Relaxed surfaces of HfV2O7 (Pa-3)

Miller indices refer to the conventional cell with roughly a = 8.8 Å. A slab's termination, or an adsorbate's site, needn't be the most stable one. Unless it was free, the lattice is the bulk crystal's, which may come from another functional.

A (100) slab (8 Hf, 56 O and 16 V atoms), relaxed in r2SCAN+U:
80
Lattice="8.8761 0 0 0 8.8761 0 0 0 33.5716" pbc="T T F"
O 3.545 0.785 7.636
O 0.893 5.223 7.636
V 3.455 1.272 9.129
V 0.983 5.71 9.129
O 3.939 2.952 9.244
O 0.499 7.391 9.244
O 1.842 1.035 9.739
O 2.596 5.473 9.739
O 4.559 0.258 10.163
O 8.755 4.696 10.163
Hf 0.202 0.101 10.371
Hf 4.236 4.539 10.371
O 8.19 1.961 10.479
O 5.124 6.399 10.479
O 6.181 3.851 10.697
O 7.133 8.289 10.697
V 7.803 3.53 10.999
V 5.511 7.968 10.999
O 3.609 3.968 12.15
O 0.829 8.406 12.15
O 8.108 3.674 12.69
O 5.206 8.112 12.69
O 3.91 1.64 13.684
V 3.406 3.245 13.689
O 0.528 6.078 13.684
V 1.032 7.683 13.689
O 1.787 3.347 14.096
O 2.651 7.785 14.096
Hf 8.815 4.234 14.489
Hf 4.499 8.672 14.489
O 4.356 4.17 14.836
O 0.082 8.608 14.836
O 6.283 0.574 15.153
O 7.032 5.012 15.153
O 8.31 2.44 15.389
O 5.004 6.878 15.389
V 7.868 0.839 15.69
V 5.446 5.277 15.69
O 3.574 0.497 16.249
O 0.864 4.935 16.249
O 8.012 0.497 17.322
O 5.303 4.935 17.322
V 3.43 0.839 17.882
V 1.008 5.277 17.882
O 3.872 2.44 18.183
O 0.566 6.878 18.183
O 1.845 0.574 18.419
O 2.593 5.012 18.419
O 8.794 4.17 18.736
O 4.52 8.608 18.736
Hf 4.377 4.234 19.083
Hf 0.061 8.672 19.083
O 6.225 3.347 19.476
O 7.089 7.785 19.476
O 8.348 1.64 19.888
V 7.844 3.245 19.882
O 4.966 6.078 19.888
V 5.47 7.683 19.882
O 3.67 3.674 20.882
O 0.768 8.112 20.882
O 8.047 3.968 21.422
O 5.267 8.406 21.422
V 3.365 3.53 22.573
V 1.073 7.968 22.573
O 1.743 3.851 22.875
O 2.695 8.289 22.875
O 3.752 1.961 23.092
O 0.686 6.399 23.092
Hf 4.64 0.101 23.201
Hf 8.674 4.539 23.201
O 0.121 0.258 23.409
O 4.317 4.696 23.409
O 6.28 1.035 23.833
O 7.034 5.473 23.833
O 8.378 2.952 24.327
O 4.937 7.391 24.327
V 7.893 1.272 24.443
V 5.421 5.71 24.443
O 7.983 0.785 25.936
O 5.331 5.223 25.936
